Relaxed crystal structures

BeZnSnGeP4 (I-4), relaxed in r2SCAN:
{"group": "I-4", "cell": {"a": 5.427, "c": 10.794}, "sites": [["Be", "2a", 0, 0, 0], ["Zn", "2c", 0, 0.5, 0.25], ["Sn", "2b", 0, 0, 0.5], ["Ge", "2d", 0, 0.5, 0.75], ["P", "8g", 0.2267, 0.2215, 0.1251]]}

TiRuBeSn (F-43m), relaxed in r2SCAN:
{"group": "F-43m", "cell": {"a": 6.169}, "sites": [["Sn", "4a", 0, 0, 0], ["Ti", "4b", 0.5, 0.5, 0.5], ["Ru", "4c", 0.25, 0.25, 0.25], ["Be", "4d", 0.75, 0.75, 0.75]]}

Be2SnGeP4 (P-4m2), relaxed in r2SCAN:
{"group": "P-4m2", "cell": {"a": 3.766, "c": 10.571}, "sites": [["Sn", "1a", 0, 0, 0], ["Ge", "1d", 0, 0, 0.5], ["Be", "2f", 0.5, 0.5, 0.2594], ["P", "2g", 0, 0.5, 0.1532], ["P", "2g", 0, 0.5, 0.6334]]}

Be2SnGeP4 (P2221), relaxed in r2SCAN:
{"group": "P222_1", "cell": {"a": 5.304, "b": 10.65, "c": 5.295}, "sites": [["Be", "2c", 0, 0.1306, 0.25], ["Be", "2d", 0.5, 0.3801, 0.25], ["Sn", "2d", 0.5, 0.871, 0.25], ["Ge", "2c", 0, 0.6206, 0.25], ["P", "2a", 0.199, 0, 0], ["P", "2b", 0.2764, 0.5, 0], ["P", "4e", 0.2399, 0.7395, 0.5374]]}

Be2SnGeP4 (I-42m), relaxed in r2SCAN:
{"group": "I-42m", "cell": {"a": 5.337, "c": 10.507}, "sites": [["Be", "4d", 0, 0.5, 0.25], ["Ge", "2a", 0, 0, 0], ["Sn", "2b", 0, 0, 0.5], ["P", "8i", 0.2357, 0.2357, 0.143]]}

Be2SnGeP4 (Pmn21), relaxed in r2SCAN:
{"group": "Pmn2_1", "cell": {"a": 7.51, "b": 6.436, "c": 6.181}, "sites": [["Be", "4b", 0.2508, 0.3326, 0], ["Sn", "2a", 0, 0.8341, 0.0024], ["Ge", "2a", 0, 0.1739, 0.5014], ["P", "4b", 0.2367, 0.3579, 0.3549], ["P", "2a", 0, 0.8228, 0.4086], ["P", "2a", 0, 0.2045, 0.8795]]}
